Relaxed structures from a DFT study of these cases:
- the reaction Hf* + F* + iPrOH(g) → Hf(OiPr)* + HF(g) at a top Hf atom (originally bonded to 6 F) on HfF4(100)
- the reaction Hf(OiPr)* + 3 F* → Hf vacancy + HfF3(OiPr)(g) at a top Hf atom (originally bonded to 6 F) on HfF4(100)
- the reaction Hf* + 4 F* → Hf vacancy + HfF4(g) at a top Hf atom (originally bonded to 6 F) on HfF4(100)
- the reaction Hf* + 4 F* + iPrOH(g) → Hf vacancy + HfF3(OiPr)(g) + HF(g) at a top Hf atom (originally bonded to 6 F) on HfF4(100)
- the etch reaction HfF4(s) + iPrOH(g) → HfF3(OiPr)(g) + HF(g) of bulk HfF4 (C2/c)
- a top Hf atom (originally bonded to 6 F) carrying 1 OiPr (the surface has 1 F fewer) on HfF4(100)

They can include metastable forms and reference structures, such as a clean host or a free molecule. Learned potentials proposed many of the starting structures, and made any amorphous part.

A slab (C3F127H7Hf32O), relaxed in r2SCAN+rVV10 with the first 54 atoms held:
170
Lattice="12.5099 0 0 -3.1301 12.1119 0 0 0 32.5" pbc="T T F"
F 6.862 3.337 6
F -0.847 4.198 6.009
F -0.958 9.393 6
F 3.844 10.254 6.009
F 12.185 1.041 6.611
F 3.534 3.062 6.595
F 4.365 7.097 6.611
F 8.224 9.118 6.595
F 9.27 5.714 6.898
F 1.45 11.769 6.898
F 7.005 0.626 7.086
F -0.815 6.682 7.086
F 9.272 3.13 7.294
F 1.452 9.186 7.294
Hf 7.364 2.529 7.61
Hf 10.753 4.718 7.566
Hf -0.456 8.585 7.61
Hf 2.933 10.774 7.566
F 1.586 2.205 8.095
F 6.276 8.261 8.095
F 4.196 5.037 8.199
F 8.885 11.093 8.199
F 5.468 2.561 8.308
F 10.158 8.617 8.308
F 11.482 2.902 8.389
F 3.661 8.958 8.389
Hf -0.117 1.059 8.47
Hf 3.429 3.119 8.461
Hf 4.573 7.115 8.47
Hf 8.118 9.175 8.461
F 7.421 4.031 8.985
F -0.319 5.206 9.028
F -0.399 10.087 8.985
F 4.371 11.262 9.028
F 1.973 4.347 9.243
F 6.662 10.404 9.243
F 10.512 0.708 9.254
F 3.602 1.217 9.28
F 8.157 1.512 9.276
F 6.129 6.044 9.302
F 2.691 6.764 9.254
F 8.292 7.274 9.28
F 0.337 7.568 9.277
F -1.691 12.1 9.302
F 9.638 5.04 9.384
F 1.818 11.096 9.384
F 0.243 1.979 10.409
F 4.248 3.604 10.396
Hf 7.881 5.522 10.368
Hf 1.084 5.927 10.354
F 4.932 8.034 10.41
F 8.938 9.661 10.396
Hf 0.06 11.578 10.368
Hf 5.774 11.983 10.354
F 7.15 0.314 11.401
F 6.283 4.602 11.411
F 2.779 5.401 11.416
F -0.664 6.36 11.415
F -1.533 10.654 11.411
F 7.47 11.457 11.415
F 4.664 0.39 11.502
F 2.288 0.921 11.521
F 9.433 1.509 11.524
F 8.657 3.913 11.464
F 0.612 4.203 11.453
F 9.35 6.451 11.506
F 6.977 6.98 11.518
F 1.62 7.571 11.512
F 0.844 9.975 11.469
F 5.3 10.261 11.455
F 0.004 0.391 12.346
Hf 0.914 2.272 12.334
Hf 4.385 4.427 12.313
F 4.69 6.447 12.35
Hf 5.606 8.326 12.335
Hf 9.078 10.484 12.308
F 2.782 3.082 12.363
F 7.474 9.141 12.363
F 5.167 2.57 12.737
F 11.423 2.575 12.706
F 3.605 8.633 12.71
F 9.855 8.63 12.734
Hf 5.966 0.709 13.105
F 7.553 2.072 13.101
Hf 9.431 2.874 13.13
F 10.333 4.755 13.059
Hf 10.646 6.77 13.115
F -0.268 8.12 13.089
Hf 1.61 8.92 13.127
F 2.513 10.811 13.091
F 0.893 3.615 13.936
F 5.701 4.76 13.92
F 5.598 9.66 13.94
F -2.114 10.821 13.922
F 4.506 11.833 13.891
F 4.01 0.523 13.98
F 9.754 0.997 14.032
F 1.603 1.222 14.038
F 8.092 4.189 14.028
F 3.177 4.901 13.974
F -0.234 5.778 13.953
F 8.718 6.577 14.01
F 1.909 7.028 14.009
F 6.302 7.27 14.032
F 0.266 10.229 14.029
F 7.875 10.97 13.971
F 6.084 1.403 15.036
F 10.198 3.224 15.046
F -1.74 7.528 15.038
F 2.361 9.243 15.044
Hf 1.428 5.267 15.075
Hf 7.143 5.687 15.103
Hf 6.127 11.325 15.063
Hf -0.657 11.747 15.085
F 8.317 0.779 16.128
F 2.316 3.668 16.058
F 0.49 6.844 16.146
F 7.03 9.747 16.062
F 4.525 10.499 16.129
F 6.745 3.891 16.176
F -0.159 4.433 16.178
F 8.885 5.215 16.226
F 5.393 5.991 16.177
F -1.069 9.99 16.209
F 1.107 11.276 16.186
F -2.437 12.061 16.165
F 2.819 1.162 16.42
F 2.768 6.075 16.42
F 7.503 7.237 16.425
F 10.582 0.034 16.451
Hf 6.889 1.997 16.975
Hf 10.459 4.124 16.98
Hf -0.939 8.074 16.973
Hf 2.657 10.163 16.968
F 11.506 2.289 17.131
F 4.877 2.381 17.06
F 3.721 8.355 17.083
F 9.561 8.488 17.104
F 8.807 2.892 17.262
F 10.878 6.137 17.329
F 0.979 8.965 17.264
F 6.218 0.06 17.358
Hf 12.022 0.463 17.824
Hf 2.943 2.697 17.865
Hf 4.166 6.521 17.856
Hf 7.59 8.746 17.886
F 4.13 4.481 18.093
F 8.774 10.583 18.151
F 1.259 1.304 18.347
F 5.938 7.367 18.388
F 6.267 9.961 18.535
F 1.623 3.893 18.567
F 6.857 2.207 18.837
F 10.578 4.05 18.85
F -0.927 8.209 18.848
F 2.759 10.077 18.84
O 3.084 6.714 19.348
F 11.14 0.755 19.451
F 3.641 1.964 19.453
F 8.324 8.049 19.472
H 1.24 6.096 19.926
H 1.396 8.546 20.28
C 2.128 6.521 20.406
H 2.954 4.586 20.899
C 1.797 7.86 21.024
C 2.697 5.523 21.393
H 2.688 8.308 21.467
H 1.047 7.723 21.805
H 3.587 5.93 21.876
H 1.954 5.307 22.162

A slab (C3F127H7Hf32O), relaxed in r2SCAN+rVV10 with the first 54 atoms held:
170
Lattice="12.5099 0 0 -3.1301 12.1119 0 0 0 32.5" pbc="T T F"
F 6.862 3.337 6
F -0.847 4.198 6.009
F -0.958 9.393 6
F 3.844 10.254 6.009
F 12.185 1.041 6.611
F 3.534 3.062 6.595
F 4.365 7.097 6.611
F 8.224 9.118 6.595
F 9.27 5.714 6.898
F 1.45 11.769 6.898
F 7.005 0.626 7.086
F -0.815 6.682 7.086
F 9.272 3.13 7.294
F 1.452 9.186 7.294
Hf 7.364 2.529 7.61
Hf 10.753 4.718 7.566
Hf -0.456 8.585 7.61
Hf 2.933 10.774 7.566
F 1.586 2.205 8.095
F 6.276 8.261 8.095
F 4.196 5.037 8.199
F 8.885 11.093 8.199
F 5.468 2.561 8.308
F 10.158 8.617 8.308
F 11.482 2.902 8.389
F 3.661 8.958 8.389
Hf -0.117 1.059 8.47
Hf 3.429 3.119 8.461
Hf 4.573 7.115 8.47
Hf 8.118 9.175 8.461
F 7.421 4.031 8.985
F -0.319 5.206 9.028
F -0.399 10.087 8.985
F 4.371 11.262 9.028
F 1.973 4.347 9.243
F 6.662 10.404 9.243
F 10.512 0.708 9.254
F 3.602 1.217 9.28
F 8.157 1.512 9.276
F 6.129 6.044 9.302
F 2.691 6.764 9.254
F 8.292 7.274 9.28
F 0.337 7.568 9.277
F -1.691 12.1 9.302
F 9.638 5.04 9.384
F 1.818 11.096 9.384
F 0.243 1.979 10.409
F 4.248 3.604 10.396
Hf 7.881 5.522 10.368
Hf 1.084 5.927 10.354
F 4.932 8.034 10.41
F 8.938 9.661 10.396
Hf 0.06 11.578 10.368
Hf 5.774 11.983 10.354
F 7.149 0.313 11.4
F 6.283 4.603 11.411
F 2.776 5.399 11.418
F -0.664 6.367 11.412
F -1.532 10.654 11.412
F 7.469 11.456 11.415
F 4.662 0.388 11.503
F 2.288 0.923 11.521
F 9.435 1.508 11.524
F 8.657 3.914 11.466
F 0.609 4.204 11.454
F 9.352 6.452 11.501
F 6.978 6.98 11.517
F 1.618 7.568 11.518
F 0.847 9.971 11.466
F 5.299 10.262 11.455
F 0.003 0.391 12.344
Hf 0.914 2.274 12.335
Hf 4.384 4.427 12.313
F 4.688 6.447 12.346
Hf 5.605 8.326 12.334
Hf 9.077 10.484 12.31
F 2.782 3.084 12.368
F 7.474 9.141 12.365
F 5.168 2.569 12.733
F 11.425 2.573 12.71
F 3.605 8.633 12.714
F 9.859 8.629 12.733
Hf 5.967 0.71 13.104
F 7.554 2.07 13.097
Hf 9.433 2.871 13.131
F 10.335 4.754 13.061
Hf 10.649 6.767 13.11
F -0.265 8.121 13.102
Hf 1.61 8.922 13.128
F 2.515 10.811 13.091
F 0.895 3.616 13.939
F 5.704 4.757 13.916
F -0.223 5.777 13.941
F 5.596 9.658 13.942
F -2.119 10.825 13.921
F 4.504 11.833 13.894
F 4.015 0.534 13.986
F 9.749 0.997 14.038
F 1.601 1.224 14.037
F 8.095 4.179 14.033
F 3.182 4.903 13.984
F 8.711 6.571 13.99
F 1.92 7.032 14.019
F 6.298 7.269 14.026
F 0.267 10.247 14.011
F 7.87 10.968 13.973
F 6.091 1.405 15.035
F 10.203 3.224 15.046
F -1.75 7.505 15.034
Hf 1.429 5.271 15.081
Hf 7.148 5.687 15.093
F 2.348 9.247 15.051
Hf 6.121 11.323 15.066
Hf -0.658 11.751 15.082
F 8.312 0.766 16.142
F 2.305 3.668 16.067
F 0.478 6.851 16.137
F 7.014 9.751 16.072
F 4.513 10.489 16.134
F 6.747 3.899 16.182
F -0.165 4.443 16.181
F 8.896 5.223 16.217
F 5.392 5.995 16.16
F -1.064 9.982 16.177
F 1.1 11.274 16.191
F -2.434 12.056 16.168
F 10.585 0.037 16.444
F 2.815 1.165 16.421
F 7.512 7.239 16.394
F 2.737 6.067 16.471
Hf 6.885 1.998 16.974
F 4.876 2.386 17.047
Hf 10.456 4.126 16.98
Hf -0.955 8.079 16.964
F 9.544 8.506 17.039
Hf 2.644 10.16 16.977
F 11.506 2.295 17.135
F 3.7 8.345 17.102
F 8.803 2.891 17.248
F 0.965 8.96 17.274
F 6.211 0.055 17.367
F 10.879 6.145 17.356
Hf 12.019 0.462 17.822
Hf 2.943 2.695 17.872
Hf 4.198 6.512 17.852
Hf 7.604 8.739 17.878
F 4.13 4.477 18.095
F 8.78 10.584 18.151
F 5.985 7.35 18.344
F 1.252 1.302 18.354
F 1.638 3.886 18.601
F 6.283 9.935 18.568
F 6.852 2.211 18.836
F -1.027 8.317 18.826
F 10.539 4.044 18.851
F 2.728 10.066 18.854
F 11.111 0.751 19.436
F 3.664 1.921 19.43
F 8.372 8.021 19.44
O 3.355 6.768 19.476
H 0.805 6.493 19.955
H 1.203 8.22 20.09
C 1.296 7.247 20.573
C 2.755 6.901 20.77
H 3.413 8.923 21.07
H 2.851 5.92 21.247
H 0.777 7.286 21.531
C 3.523 7.949 21.549
H 4.584 7.7 21.6
H 3.133 8.013 22.566

A slab (C3F127H7Hf32O), relaxed in r2SCAN+rVV10 with the first 54 atoms held:
170
Lattice="12.5099 0 0 -3.1301 12.1119 0 0 0 32.5" pbc="T T F"
F 6.862 3.337 6
F -0.847 4.198 6.009
F -0.958 9.393 6
F 3.844 10.254 6.009
F 12.185 1.041 6.611
F 3.534 3.062 6.595
F 4.365 7.097 6.611
F 8.224 9.118 6.595
F 9.27 5.714 6.898
F 1.45 11.769 6.898
F 7.005 0.626 7.086
F -0.815 6.682 7.086
F 9.272 3.13 7.294
F 1.452 9.186 7.294
Hf 7.364 2.529 7.61
Hf 10.753 4.718 7.566
Hf -0.456 8.585 7.61
Hf 2.933 10.774 7.566
F 1.586 2.205 8.095
F 6.276 8.261 8.095
F 4.196 5.037 8.199
F 8.885 11.093 8.199
F 5.468 2.561 8.308
F 10.158 8.617 8.308
F 11.482 2.902 8.389
F 3.661 8.958 8.389
Hf -0.117 1.059 8.47
Hf 3.429 3.119 8.461
Hf 4.573 7.115 8.47
Hf 8.118 9.175 8.461
F 7.421 4.031 8.985
F -0.319 5.206 9.028
F -0.399 10.087 8.985
F 4.371 11.262 9.028
F 1.973 4.347 9.243
F 6.662 10.404 9.243
F 10.512 0.708 9.254
F 3.602 1.217 9.28
F 8.157 1.512 9.276
F 6.129 6.044 9.302
F 2.691 6.764 9.254
F 8.292 7.274 9.28
F 0.337 7.568 9.277
F -1.691 12.1 9.302
F 9.638 5.04 9.384
F 1.818 11.096 9.384
F 0.243 1.979 10.409
F 4.248 3.604 10.396
Hf 7.881 5.522 10.368
Hf 1.084 5.927 10.354
F 4.932 8.034 10.41
F 8.938 9.661 10.396
Hf 0.06 11.578 10.368
Hf 5.774 11.983 10.354
F 7.15 0.311 11.401
F 6.283 4.602 11.41
F 2.777 5.4 11.418
F -0.664 6.366 11.412
F -1.533 10.655 11.411
F 7.47 11.457 11.415
F 4.663 0.388 11.504
F 2.289 0.924 11.521
F 9.435 1.508 11.525
F 8.656 3.914 11.466
F 0.609 4.204 11.454
F 9.354 6.451 11.5
F 6.978 6.98 11.518
F 1.618 7.568 11.519
F 0.846 9.972 11.467
F 5.3 10.261 11.455
F 0.004 0.391 12.344
Hf 0.914 2.274 12.335
Hf 4.384 4.427 12.313
F 4.689 6.446 12.346
Hf 5.606 8.326 12.334
Hf 9.077 10.484 12.309
F 2.783 3.085 12.369
F 7.474 9.141 12.366
F 5.167 2.57 12.735
F 11.425 2.573 12.709
F 3.605 8.632 12.713
F 9.858 8.629 12.733
Hf 5.966 0.711 13.105
F 7.553 2.07 13.096
Hf 9.432 2.872 13.131
F 10.335 4.753 13.059
Hf 10.648 6.767 13.11
F -0.266 8.121 13.101
Hf 1.611 8.922 13.129
F 2.515 10.811 13.089
F 0.895 3.616 13.939
F 5.704 4.758 13.917
F -0.224 5.777 13.941
F 5.594 9.66 13.941
F -2.119 10.824 13.921
F 4.501 11.833 13.898
F 4.016 0.531 13.985
F 9.747 0.998 14.039
F 1.603 1.224 14.036
F 8.094 4.178 14.033
F 3.181 4.907 13.982
F 8.71 6.569 13.99
F 1.919 7.033 14.021
F 6.297 7.269 14.028
F 0.266 10.244 14.014
F 7.869 10.972 13.971
F 6.089 1.408 15.037
F 10.204 3.224 15.046
F -1.751 7.506 15.033
Hf 1.43 5.271 15.081
Hf 7.147 5.686 15.095
F 2.35 9.249 15.052
Hf 6.121 11.323 15.066
Hf -0.658 11.751 15.082
F 8.311 0.768 16.142
F 2.315 3.667 16.059
F 0.478 6.851 16.134
F 7.02 9.748 16.062
F 4.515 10.489 16.137
F 6.746 3.898 16.182
F -0.161 4.442 16.181
F 8.895 5.221 16.218
F 5.393 5.993 16.168
F -1.068 9.986 16.182
F 1.1 11.275 16.192
F -2.435 12.062 16.164
F 10.583 0.034 16.448
F 2.817 1.163 16.421
F 7.513 7.239 16.393
F 2.735 6.068 16.474
Hf 6.885 1.998 16.976
Hf 10.459 4.126 16.981
Hf -0.954 8.08 16.962
F 9.545 8.504 17.041
Hf 2.646 10.16 16.98
F 11.508 2.294 17.137
F 4.875 2.384 17.057
F 3.697 8.344 17.103
F 8.804 2.891 17.249
F 0.964 8.96 17.271
F 6.212 0.057 17.369
F 10.88 6.144 17.352
Hf 12.021 0.462 17.823
Hf 2.938 2.696 17.868
Hf 4.196 6.516 17.857
Hf 7.605 8.743 17.871
F 4.119 4.48 18.097
F 8.787 10.583 18.147
F 5.981 7.36 18.34
F 1.258 1.299 18.352
F 6.288 9.951 18.549
F 1.614 3.886 18.572
F 6.853 2.214 18.838
F -1.02 8.303 18.826
F 10.545 4.044 18.851
F 2.727 10.061 18.854
F 11.125 0.748 19.444
F 3.647 1.955 19.448
F 8.364 8.025 19.437
O 3.36 6.771 19.486
H 0.77 6.482 20.063
H 1.249 8.195 20.126
C 1.32 7.234 20.634
C 2.765 6.816 20.789
H 2.384 4.702 20.885
H 3.32 7.581 21.342
C 2.933 5.461 21.445
H 3.985 5.175 21.497
H 0.849 7.328 21.613
H 2.538 5.492 22.461

A slab (C3F127H7Hf32O), relaxed in r2SCAN+rVV10 with the first 54 atoms held:
170
Lattice="12.5099 0 0 -3.1301 12.1119 0 0 0 32.5" pbc="T T F"
F 6.862 3.337 6
F -0.847 4.198 6.009
F -0.958 9.393 6
F 3.844 10.254 6.009
F 12.185 1.041 6.611
F 3.534 3.062 6.595
F 4.365 7.097 6.611
F 8.224 9.118 6.595
F 9.27 5.714 6.898
F 1.45 11.769 6.898
F 7.005 0.626 7.086
F -0.815 6.682 7.086
F 9.272 3.13 7.294
F 1.452 9.186 7.294
Hf 7.364 2.529 7.61
Hf 10.753 4.718 7.566
Hf -0.456 8.585 7.61
Hf 2.933 10.774 7.566
F 1.586 2.205 8.095
F 6.276 8.261 8.095
F 4.196 5.037 8.199
F 8.885 11.093 8.199
F 5.468 2.561 8.308
F 10.158 8.617 8.308
F 11.482 2.902 8.389
F 3.661 8.958 8.389
Hf -0.117 1.059 8.47
Hf 3.429 3.119 8.461
Hf 4.573 7.115 8.47
Hf 8.118 9.175 8.461
F 7.421 4.031 8.985
F -0.319 5.206 9.028
F -0.399 10.087 8.985
F 4.371 11.262 9.028
F 1.973 4.347 9.243
F 6.662 10.404 9.243
F 10.512 0.708 9.254
F 3.602 1.217 9.28
F 8.157 1.512 9.276
F 6.129 6.044 9.302
F 2.691 6.764 9.254
F 8.292 7.274 9.28
F 0.337 7.568 9.277
F -1.691 12.1 9.302
F 9.638 5.04 9.384
F 1.818 11.096 9.384
F 0.243 1.979 10.409
F 4.248 3.604 10.396
Hf 7.881 5.522 10.368
Hf 1.084 5.927 10.354
F 4.932 8.034 10.41
F 8.938 9.661 10.396
Hf 0.06 11.578 10.368
Hf 5.774 11.983 10.354
F 7.15 0.312 11.402
F 6.284 4.601 11.41
F 2.777 5.401 11.415
F -0.665 6.359 11.41
F -1.535 10.654 11.41
F 7.47 11.458 11.416
F 4.666 0.391 11.5
F 2.289 0.922 11.52
F 9.434 1.511 11.521
F 8.657 3.915 11.469
F 0.611 4.203 11.454
F 9.353 6.448 11.504
F 6.979 6.981 11.516
F 1.62 7.571 11.515
F 0.841 9.978 11.477
F 5.299 10.262 11.456
F 0.004 0.39 12.349
Hf 0.916 2.274 12.338
Hf 4.383 4.427 12.311
F 4.69 6.447 12.344
Hf 5.605 8.328 12.332
Hf 9.077 10.484 12.309
F 2.783 3.083 12.363
F 7.473 9.143 12.362
F 5.164 2.569 12.736
F 11.425 2.575 12.711
F 3.606 8.634 12.709
F 9.853 8.627 12.735
Hf 5.963 0.709 13.104
F 7.551 2.069 13.101
Hf 9.432 2.87 13.13
F 10.333 4.753 13.071
Hf 10.653 6.767 13.112
F -0.268 8.122 13.082
Hf 1.613 8.919 13.133
F 2.509 10.809 13.093
F 0.902 3.616 13.942
F 5.705 4.757 13.914
F -0.22 5.78 13.942
F 5.6 9.66 13.944
F -2.108 10.816 13.919
F 4.496 11.832 13.898
F 4.009 0.509 13.979
F 9.747 0.992 14.025
F 1.61 1.22 14.034
F 8.093 4.176 14.038
F 3.18 4.907 13.974
F 8.711 6.571 13.995
F 1.912 7.035 14.015
F 6.297 7.269 14.021
F 7.875 10.967 13.975
F 0.271 10.211 14.055
F 6.067 1.419 15.036
F -1.742 7.514 15.033
F 10.197 3.214 15.051
Hf 1.434 5.276 15.088
Hf 7.146 5.688 15.085
F 2.387 9.238 15.052
Hf 6.123 11.327 15.066
Hf -0.661 11.741 15.09
F 8.294 0.779 16.123
F 2.327 3.683 16.067
F 5.37 6.004 16.146
F 0.48 6.84 16.149
F 7.033 9.762 16.08
F 4.521 10.501 16.135
F -2.447 12.082 16.146
F 6.729 3.914 16.189
F -0.167 4.436 16.17
F 8.886 5.229 16.219
F -1.089 9.997 16.223
F 1.104 11.272 16.196
F 10.571 0.07 16.434
F 2.818 1.163 16.416
F 2.782 6.106 16.424
F 7.474 7.249 16.384
Hf 6.868 2.001 16.967
Hf 10.451 4.127 16.979
Hf -0.954 8.075 16.978
Hf 2.656 10.155 16.978
F 4.86 2.413 17.074
F 3.789 8.354 17.124
F 9.537 8.453 17.084
F 11.51 2.311 17.171
F 8.785 2.893 17.232
F 0.98 8.957 17.247
F 10.879 6.133 17.347
F 6.204 0.062 17.366
Hf 12.012 0.458 17.819
Hf 2.9 2.677 17.876
Hf 4.236 6.515 17.853
Hf 7.556 8.723 17.89
F 4.035 4.5 18.122
F 8.746 10.595 18.103
F 1.271 1.243 18.362
F 1.535 3.829 18.545
O 6.047 7.208 18.541
F 6.211 9.927 18.512
H 7.381 4.918 18.682
F 6.848 2.225 18.833
F -0.962 8.252 18.843
F 2.753 10.058 18.846
F 10.459 4.067 18.855
F 3.116 6.843 19.333
F 11.122 0.745 19.445
F 3.645 1.989 19.462
F 8.448 8.303 19.503
C 7.385 5.457 19.632
H 5.282 5.677 19.73
H 8.304 6.034 19.721
C 6.17 6.352 19.745
H 7.37 4.709 20.425
C 6.06 7.176 21.005
H 5.155 7.785 20.986
H 6.929 7.819 21.119
H 6.006 6.506 21.864

A molecule (C3F3H7HfO), relaxed in r2SCAN+rVV10:
15
C3F3H7HfO
Hf 2.411 0.824 -0.017
F 2.641 1.838 1.573
F 3.823 -0.437 -0.174
F 2.438 1.992 -1.514
O 0.764 -0.083 0.047
C -0.523 -0.684 0.07
C -1.208 -0.443 -1.261
C -1.309 -0.131 1.243
H -0.366 -1.76 0.21
H -1.358 0.626 -1.419
H -0.607 -0.835 -2.082
H -2.182 -0.935 -1.281
H -0.776 -0.3 2.179
H -2.284 -0.616 1.308
H -1.464 0.943 1.119
